Relaxed structures: C2/m CoGe(110) on I41md NbAs(103)

2 cells of CoGe(110) on 2 of NbAs(103), with [1-12] along [010]; the film is strained by −3.2% and −4.2% in the plane and +3.3% along its normal. The learned potential PET-MAD placed the film on the substrate, for up to three pairs of terminations. DFT then relaxed up to 6 Å on each side of the interface, with the rest of the substrate held and the rest of the film rigid, and the same atoms of each slab alone.

The interface (20 As, 32 Co, 32 Ge and 20 Nb atoms), relaxed in r2SCAN+rVV10:
104
Lattice="-6.9071 0 0 -1.7268 -7.8209 0 0 0 40.32" pbc="T T F"
As -5.181 -5.159 7.113
As -1.727 -5.159 7.113
Nb -6.907 -3.259 7.422
Nb -3.454 -3.259 7.422
Nb -5.181 -7.576 7.708
Nb -1.728 -7.576 7.708
As -5.18 -1.54 8.14
As -1.726 -1.54 8.14
Nb -6.907 -5.385 9.287
Nb -3.454 -5.385 9.287
Nb -6.908 -2.115 10.087
Nb -3.454 -2.115 10.087
As -5.183 -7.263 10.163
As -1.729 -7.263 10.163
As -5.181 -4.004 10.75
As -1.727 -4.004 10.75
Nb -6.907 -7.737 12.049
Nb -3.454 -7.737 12.049
Nb -6.907 -4.398 12.695
Nb -3.453 -4.398 12.695
As -6.907 -1.78 12.705
As -3.453 -1.78 12.705
As -5.18 -6.262 13.352
As -1.727 -6.262 13.352
Nb -5.188 -2.232 14.637
Nb -1.726 -2.235 14.629
Nb -6.914 -6.7 15.331
Nb -3.439 -6.704 15.258
As -6.917 -4.103 15.306
As -3.452 -4.111 15.265
As -6.919 -0.75 15.903
As -3.442 -0.727 15.902
Nb -5.192 -4.557 17.195
Nb -1.713 -4.628 17.198
As -3.567 -6.484 17.836
Nb -5.218 -1.196 17.776
Nb -1.693 -1.204 17.868
As -6.862 -6.443 18.115
As -3.431 -2.937 18.129
As -6.935 -3.141 18.628
Co -1.926 -7.217 19.424
Co -4.802 -3.329 19.846
Co -7.669 -5.04 19.927
Ge -3.206 -5.186 19.983
Co -2.21 -3.148 20.113
Co -3.508 -1.132 20.164
Ge -5.806 -1.216 20.3
Co -6.533 -7.04 20.486
Ge -1.336 -1.095 20.869
Co -4.031 -6.904 21.2
Ge -5.632 -5.066 21.205
Co -6.885 -3.004 21.158
Ge -1.49 -6.666 21.821
Ge -3.82 -2.811 21.91
Ge -1.499 -4.078 22.374
Ge -3.92 -0.171 22.429
Co -5.504 -3.906 23.249
Ge -6.714 -1.891 23.288
Co -1.232 -0.034 23.309
Ge -4.119 -5.794 23.371
Co -7.469 -7.666 23.934
Co -1.847 -5.725 23.951
Co -3.152 -3.753 24.012
Co -4.436 -1.805 23.967
Co -5.085 -7.513 24.724
Ge -6.506 -5.642 24.657
Co -7.656 -3.618 24.699
Ge -2.181 -1.74 24.715
Ge -2.322 -7.366 25.538
Ge -4.912 -3.456 25.538
Ge -2.357 -4.685 26.038
Ge -4.947 -0.775 26.038
Ge -5.064 -6.412 26.911
Co -6.481 -4.537 26.879
Ge -0.747 -2.501 26.911
Co -2.164 -0.627 26.879
Co -2.802 -6.326 27.605
Co -4.098 -4.372 27.606
Co -5.392 -2.416 27.605
Co -6.688 -0.461 27.606
Ge -7.446 -6.251 28.285
Co -1.717 -4.217 28.322
Ge -3.129 -2.341 28.285
Co -4.307 -0.306 28.322
Ge -5.856 -4.061 29.156
Ge -1.539 -0.15 29.156
Ge -3.289 -5.289 29.69
Ge -5.879 -1.379 29.69
Ge -6.01 -7.015 30.538
Co -7.444 -5.137 30.45
Ge -1.693 -3.105 30.538
Co -3.127 -1.227 30.45
Co -5.064 -4.972 31.209
Co -0.747 -1.061 31.209
Co -3.735 -6.948 31.255
Co -6.325 -3.038 31.255
Ge -8.339 -6.886 31.907
Ge -4.022 -2.975 31.907
Co -2.638 -4.867 31.992
Co -5.228 -0.957 31.992
Ge -7.039 -4.658 32.825
Ge -2.722 -0.747 32.825
Ge -4.458 -5.885 33.28
Ge -7.048 -1.975 33.28

The strained slab of C2/m CoGe(110) alone (32 Co and 32 Ge atoms), relaxed in r2SCAN+rVV10:
64
Lattice="-6.9071 0 0 -1.7268 -7.8209 0 0 0 26.88" pbc="T T F"
Ge -3.077 -5.196 6.538
Ge -5.667 -1.286 6.538
Co -1.906 -7.222 6.752
Co -4.496 -3.311 6.752
Co -7.766 -5.122 7.389
Co -3.449 -1.211 7.389
Co -6.504 -7.145 7.477
Co -2.187 -3.235 7.477
Ge -5.492 -5.119 7.838
Ge -1.175 -1.209 7.838
Co -4.007 -6.926 8.067
Co -6.597 -3.016 8.067
Ge -8.251 -6.792 8.934
Ge -3.934 -2.881 8.934
Ge -1.314 -4.104 9.436
Ge -3.904 -0.193 9.436
Ge -4.124 -5.815 10.246
Ge -6.714 -1.905 10.246
Co -5.563 -3.969 10.257
Co -1.246 -0.059 10.257
Co -7.469 -7.704 10.988
Co -1.869 -5.758 10.973
Co -3.152 -3.794 10.988
Co -4.459 -1.848 10.973
Co -5.074 -7.552 11.717
Ge -6.506 -5.682 11.691
Co -7.664 -3.641 11.717
Ge -2.189 -1.772 11.691
Ge -2.336 -7.405 12.545
Ge -4.926 -3.495 12.545
Ge -2.372 -4.724 13.045
Ge -4.962 -0.814 13.045
Ge -5.079 -6.45 13.917
Co -6.495 -4.576 13.885
Ge -0.762 -2.54 13.917
Co -2.178 -0.666 13.885
Co -2.816 -6.365 14.612
Co -4.113 -4.411 14.613
Co -5.406 -2.455 14.612
Co -6.703 -0.5 14.613
Ge -7.461 -6.29 15.291
Co -1.732 -4.256 15.329
Ge -3.144 -2.38 15.291
Co -4.322 -0.345 15.329
Ge -5.871 -4.099 16.163
Ge -1.554 -0.189 16.163
Ge -3.303 -5.328 16.696
Ge -5.893 -1.418 16.696
Ge -6.025 -7.054 17.545
Co -7.459 -5.176 17.457
Ge -1.708 -3.144 17.545
Co -3.142 -1.266 17.457
Co -5.079 -5.011 18.216
Co -0.762 -1.1 18.216
Co -3.75 -6.987 18.261
Co -6.34 -3.077 18.261
Ge -8.354 -6.925 18.913
Ge -4.037 -3.014 18.913
Co -2.652 -4.906 18.998
Co -5.242 -0.996 18.998
Ge -7.053 -4.697 19.831
Ge -2.736 -0.786 19.831
Ge -4.473 -5.924 20.287
Ge -7.063 -2.014 20.287

The interface (20 As, 32 Co, 32 Ge and 20 Nb atoms), relaxed in r2SCAN+rVV10:
104
Lattice="-6.9071 0 0 -1.7268 -7.8209 0 0 0 40.32" pbc="T T F"
As -5.181 -5.159 7.017
As -1.727 -5.159 7.017
Nb -6.907 -3.259 7.326
Nb -3.454 -3.259 7.326
Nb -5.181 -7.576 7.613
Nb -1.728 -7.576 7.613
As -5.18 -1.54 8.044
As -1.726 -1.54 8.044
Nb -6.907 -5.385 9.192
Nb -3.454 -5.385 9.192
Nb -6.908 -2.115 9.991
Nb -3.454 -2.115 9.991
As -5.183 -7.263 10.067
As -1.729 -7.263 10.067
As -5.181 -4.004 10.655
As -1.727 -4.004 10.655
Nb -6.907 -7.737 11.953
Nb -3.454 -7.737 11.953
Nb -6.907 -4.398 12.6
Nb -3.453 -4.398 12.6
As -6.907 -1.78 12.609
As -3.453 -1.78 12.609
As -5.18 -6.262 13.256
As -1.727 -6.262 13.256
Nb -5.176 -2.227 14.525
Nb -1.731 -2.196 14.531
Nb -6.927 -6.681 15.228
Nb -3.443 -6.697 15.191
As -6.938 -4.065 15.203
As -3.409 -4.082 15.18
As -6.901 -0.747 15.797
As -3.482 -0.701 15.808
Nb -5.171 -4.497 17.042
Nb -1.701 -4.51 17.209
Nb -1.705 -1.141 17.675
As -3.458 -6.338 17.772
Nb -5.225 -1.096 17.756
As -6.795 -6.311 17.878
As -3.447 -2.916 18.161
As -6.898 -2.946 18.552
Ge -0.343 -0.136 19.528
Ge -4.876 -4.532 19.651
Co -6.795 -7.511 20.058
Ge -8.075 -5.476 20.277
Co -2.626 -3.694 20.25
Ge -3.813 -1.591 20.377
Co -7.034 -3.487 20.833
Co -1.516 -1.562 20.877
Co -4.503 -7.425 21.101
Co -5.942 -5.546 21.266
Co -1.987 -7.249 21.737
Ge -6.152 -1.531 21.741
Ge -3.546 -5.44 21.802
Co -4.695 -3.356 21.805
Ge -1.91 -3.225 22.524
Ge -6.272 -7.267 22.603
Ge -1.894 -0.55 23.046
Ge -6.351 -4.349 23.12
Co -3.486 -4.299 23.925
Co -6.137 -0.421 23.947
Ge -2.08 -6.178 24.009
Ge -4.674 -2.283 23.999
Co -6.725 -6.104 24.627
Co -2.409 -2.183 24.618
Co -1.132 -4.138 24.686
Co -3.709 -0.246 24.664
Ge -4.479 -6.025 25.35
Co -5.649 -3.989 25.381
Ge -7.069 -2.115 25.35
Co -1.333 -0.078 25.381
Ge -7.184 -7.75 26.221
Ge -2.867 -3.839 26.221
Ge -7.219 -5.069 26.721
Ge -2.902 -1.158 26.721
Ge -3.019 -6.795 27.594
Co -4.436 -4.92 27.562
Ge -5.609 -2.885 27.594
Co -7.026 -1.01 27.562
Co -7.68 -6.721 28.296
Co -2.066 -4.762 28.277
Co -3.363 -2.81 28.296
Co -4.656 -0.852 28.277
Ge -5.401 -6.64 28.937
Ge -1.084 -2.729 28.937
Co -6.59 -4.601 28.977
Co -2.273 -0.69 28.977
Ge -3.759 -4.445 29.889
Ge -6.349 -0.534 29.889
Ge -1.265 -5.652 30.346
Ge -3.855 -1.742 30.346
Co -5.412 -5.522 31.033
Co -1.095 -1.612 31.033
Ge -3.958 -7.373 31.233
Ge -6.549 -3.462 31.233
Co -1.681 -7.289 31.935
Co -4.271 -3.379 31.935
Co -3.03 -5.364 31.954
Co -5.62 -1.454 31.954
Co -7.493 -5.223 32.547
Co -3.176 -1.313 32.547
Ge -6.341 -7.295 32.657
Ge -2.024 -3.385 32.657
Ge -5.141 -4.994 33.341
Ge -0.824 -1.083 33.341

The strained slab of C2/m CoGe(110) alone (32 Co and 32 Ge atoms), relaxed in r2SCAN+rVV10:
64
Lattice="-6.9071 0 0 -1.7268 -7.8209 0 0 0 26.88" pbc="T T F"
Ge -4.882 -3.957 6.534
Ge -0.564 -0.047 6.534
Ge -8.079 -5.493 7.208
Ge -3.762 -1.582 7.208
Co -6.914 -7.559 7.355
Co -2.597 -3.649 7.355
Co -4.483 -7.421 7.94
Co -7.073 -3.511 7.94
Co -5.856 -5.492 7.977
Co -1.539 -1.582 7.977
Ge -3.561 -5.416 8.618
Ge -6.151 -1.505 8.618
Co -2.096 -7.25 8.866
Co -4.686 -3.34 8.866
Ge -6.236 -7.147 9.558
Ge -1.919 -3.237 9.558
Ge -6.345 -4.433 10.021
Ge -2.028 -0.523 10.021
Co -3.537 -4.299 10.907
Co -6.127 -0.389 10.907
Ge -2.127 -6.16 10.986
Ge -4.717 -2.25 10.986
Co -6.755 -6.086 11.603
Co -1.146 -4.13 11.628
Co -2.438 -2.175 11.602
Co -3.736 -0.22 11.628
Ge -4.503 -6.014 12.322
Ge -7.093 -2.104 12.322
Co -5.673 -3.977 12.352
Co -1.356 -0.067 12.352
Ge -7.207 -7.738 13.193
Ge -2.89 -3.828 13.193
Ge -7.242 -5.057 13.693
Ge -2.925 -1.147 13.693
Co -4.459 -4.909 14.533
Co -7.049 -0.999 14.533
Ge -3.042 -6.784 14.565
Ge -5.632 -2.873 14.565
Co -2.089 -4.751 15.248
Co -4.679 -0.841 15.248
Co -7.703 -6.71 15.267
Co -3.386 -2.799 15.267
Ge -5.424 -6.628 15.908
Co -6.613 -4.589 15.949
Ge -1.107 -2.718 15.908
Co -2.296 -0.679 15.949
Ge -3.782 -4.434 16.86
Ge -6.372 -0.523 16.86
Ge -1.288 -5.641 17.318
Ge -3.878 -1.73 17.318
Co -5.435 -5.511 18.004
Co -1.118 -1.601 18.004
Ge -3.982 -7.361 18.205
Ge -6.572 -3.451 18.205
Co -1.704 -7.278 18.907
Co -3.053 -5.353 18.926
Co -4.295 -3.368 18.907
Co -5.644 -1.443 18.926
Co -7.516 -5.212 19.518
Co -3.199 -1.302 19.518
Ge -6.364 -7.284 19.629
Ge -2.047 -3.373 19.629
Ge -5.164 -4.982 20.312
Ge -0.848 -1.072 20.312

The interface (20 As, 32 Co, 32 Ge and 20 Nb atoms), relaxed in r2SCAN+rVV10:
104
Lattice="-6.9071 0 0 -1.7268 -7.8209 0 0 0 40.32" pbc="T T F"
As -5.181 -5.159 6.995
As -1.727 -5.159 6.995
Nb -6.907 -3.259 7.304
Nb -3.454 -3.259 7.304
Nb -5.181 -7.576 7.591
Nb -1.728 -7.576 7.591
As -5.18 -1.54 8.023
As -1.726 -1.54 8.023
Nb -6.907 -5.385 9.17
Nb -3.454 -5.385 9.17
As -5.183 -7.263 10.045
As -1.729 -7.263 10.045
Nb -6.908 -2.115 9.969
Nb -3.454 -2.115 9.969
As -5.181 -4.004 10.633
As -1.727 -4.004 10.633
Nb -6.907 -7.737 11.931
Nb -3.454 -7.737 11.931
Nb -6.907 -4.398 12.578
Nb -3.453 -4.398 12.578
As -6.907 -1.78 12.587
As -3.453 -1.78 12.587
As -5.18 -6.262 13.234
As -1.727 -6.262 13.234
Nb -5.174 -2.21 14.51
Nb -1.731 -2.201 14.511
Nb -6.915 -6.678 15.191
Nb -3.447 -6.686 15.174
As -6.918 -4.063 15.177
As -3.422 -4.075 15.165
As -6.919 -0.731 15.775
As -3.451 -0.699 15.803
Nb -5.155 -4.514 17.072
Nb -1.689 -4.576 17.156
Nb -5.217 -1.119 17.688
Nb -1.693 -1.104 17.719
As -6.818 -6.365 17.819
As -3.487 -6.367 17.772
As -3.403 -2.91 18.163
As -6.907 -3 18.363
Ge -6.933 -0.278 19.645
Ge -4.666 -4.485 19.711
Ge -1.857 -5.279 19.963
Ge -4.118 -1.393 20.156
Ge -7.135 -3.121 20.907
Co -1.752 -1.247 20.954
Ge -4.61 -7.062 21.245
Co -6.084 -5.255 21.284
Co -2.248 -6.955 21.561
Co -4.905 -3.077 21.647
Co -3.595 -5.044 21.679
Co -6.19 -1.143 21.749
Co -1.237 -4.83 22.355
Ge -2.649 -3.001 22.371
Ge -7.013 -6.97 22.535
Co -3.811 -1.003 22.531
Ge -1.042 -0.802 23.235
Ge -5.251 -4.71 23.34
Ge -2.747 -5.964 23.751
Ge -5.419 -2.069 23.784
Co -6.949 -5.793 24.607
Ge -1.192 -3.771 24.628
Co -2.591 -1.897 24.635
Ge -5.512 -7.687 24.692
Co -3.241 -7.612 25.345
Co -4.537 -5.658 25.346
Co -5.831 -3.702 25.345
Co -7.127 -1.747 25.346
Ge -7.886 -7.528 26.044
Ge -3.569 -3.618 26.044
Co -2.149 -5.491 26.074
Co -4.739 -1.581 26.074
Ge -6.274 -5.342 26.915
Ge -1.957 -1.431 26.915
Ge -3.719 -6.571 27.415
Ge -6.309 -2.661 27.415
Co -7.843 -6.423 28.256
Ge -2.118 -4.39 28.281
Co -3.526 -2.513 28.256
Ge -4.708 -0.48 28.281
Co -5.467 -6.258 28.954
Co -6.75 -4.305 28.979
Co -1.15 -2.348 28.954
Co -2.433 -0.395 28.979
Co -3.064 -6.104 29.718
Ge -4.498 -4.248 29.708
Co -5.654 -2.194 29.718
Ge -0.181 -0.337 29.708
Ge -7.312 -5.957 30.514
Ge -2.995 -2.046 30.514
Ge -4.731 -7.181 31
Ge -7.321 -3.271 31
Co -2.014 -7.05 31.915
Co -4.605 -3.139 31.915
Ge -3.148 -4.971 32.099
Ge -5.738 -1.061 32.099
Co -6.486 -6.839 32.477
Co -7.788 -4.936 32.539
Co -2.169 -2.928 32.477
Co -3.471 -1.026 32.539
Co -4.157 -6.763 33.183
Co -6.748 -2.853 33.183
Ge -5.568 -4.873 33.371
Ge -1.251 -0.963 33.371

The strained slab of C2/m CoGe(110) alone (32 Co and 32 Ge atoms), relaxed in r2SCAN+rVV10:
64
Lattice="-6.9071 0 0 -1.7268 -7.8209 0 0 0 26.88" pbc="T T F"
Ge -4.287 -4.111 6.558
Ge -6.877 -0.201 6.558
Ge -1.575 -5.339 7.059
Ge -4.165 -1.429 7.059
Co -6.046 -5.108 7.874
Co -1.729 -1.198 7.874
Ge -4.654 -6.996 7.953
Ge -7.244 -3.085 7.953
Co -2.356 -6.934 8.598
Co -3.597 -4.988 8.623
Co -4.947 -3.023 8.598
Co -6.187 -1.078 8.623
Ge -6.975 -6.878 9.319
Ge -2.659 -2.968 9.319
Co -1.224 -4.851 9.439
Co -3.814 -0.94 9.439
Ge -5.368 -4.699 10.167
Ge -1.051 -0.788 10.167
Ge -2.821 -5.923 10.707
Ge -5.412 -2.013 10.707
Ge -5.523 -7.648 11.604
Co -6.927 -5.767 11.553
Ge -1.206 -3.737 11.604
Co -2.61 -1.857 11.553
Co -3.256 -7.575 12.264
Co -4.553 -5.62 12.264
Co -5.847 -3.664 12.264
Co -7.143 -1.71 12.264
Ge -7.902 -7.49 12.963
Co -2.165 -5.453 12.993
Ge -3.585 -3.58 12.963
Co -4.755 -1.543 12.993
Ge -6.29 -5.304 13.833
Ge -1.973 -1.393 13.833
Ge -3.735 -6.533 14.333
Ge -6.325 -2.623 14.333
Co -7.859 -6.385 15.174
Ge -2.134 -4.352 15.199
Co -3.542 -2.475 15.174
Ge -4.724 -0.442 15.199
Co -5.483 -6.22 15.873
Co -6.766 -4.267 15.897
Co -1.166 -2.31 15.873
Co -2.449 -0.357 15.897
Co -3.08 -6.067 16.637
Ge -4.513 -4.21 16.627
Co -5.67 -2.156 16.637
Ge -0.196 -0.3 16.627
Ge -7.328 -5.919 17.432
Ge -3.011 -2.009 17.432
Ge -4.747 -7.144 17.919
Ge -7.337 -3.233 17.919
Co -2.03 -7.012 18.833
Co -4.62 -3.102 18.833
Ge -3.164 -4.934 19.017
Ge -5.754 -1.023 19.017
Co -6.502 -6.801 19.395
Co -2.185 -2.89 19.395
Co -7.804 -4.899 19.457
Co -3.487 -0.988 19.457
Co -4.173 -6.725 20.101
Co -6.763 -2.815 20.101
Ge -5.584 -4.836 20.289
Ge -1.267 -0.925 20.289
